Relaxed structures from a DFT study of the gas-phase ligand exchange GaF3 + Zn(C2H5)2 → Ga(C2H5)F2 + Zn(C2H5)F

They can include metastable forms and fragments. Learned potentials proposed many of the starting structures.

The products' complex (4 C, 3 F, 1 Ga, 10 H and 1 Zn atoms, singlet), relaxed in ωB97X-D3(BJ):
19
pbc="F F F"
Ga -1.864 -0.94 0.039
F -2.757 -1.196 -1.457
F -1.453 0.923 -0.039
F -0.051 -1.107 -0.529
Zn 0.33 0.807 -0.894
C -2.214 -1.607 1.83
H -2.233 -2.708 1.79
H -3.227 -1.291 2.124
C -1.168 -1.109 2.836
H -0.153 -1.436 2.557
H -1.154 -0.009 2.893
H -1.369 -1.489 3.85
C 1.743 1.928 -1.627
H 2.204 2.473 -0.785
H 1.264 2.698 -2.255
C 2.811 1.167 -2.424
H 3.32 0.408 -1.808
H 3.589 1.847 -2.811
H 2.379 0.641 -3.291

The reactants' complex (4 C, 3 F, 1 Ga, 10 H and 1 Zn atoms, singlet), relaxed in ωB97X-D3(BJ):
19
pbc="F F F"
Ga -1.376 1.42 -0.063
F -0.393 1.209 1.377
F -0.448 1.062 -1.51
F -2.679 2.569 -0.094
Zn 0.556 -0.916 0.039
C 2.46 -0.498 -0.008
H 2.918 -1.013 -0.871
H 2.943 -0.933 0.886
C 2.753 1.01 -0.08
H 2.311 1.466 -0.981
H 2.336 1.546 0.788
H 3.837 1.223 -0.105
C -1.3 -1.618 0.099
H -1.37 -2.236 1.011
H -1.395 -2.323 -0.746
C -2.508 -0.675 0.069
H -2.592 -0.111 -0.889
H -3.493 -1.171 0.111
H -2.561 -0.013 0.966
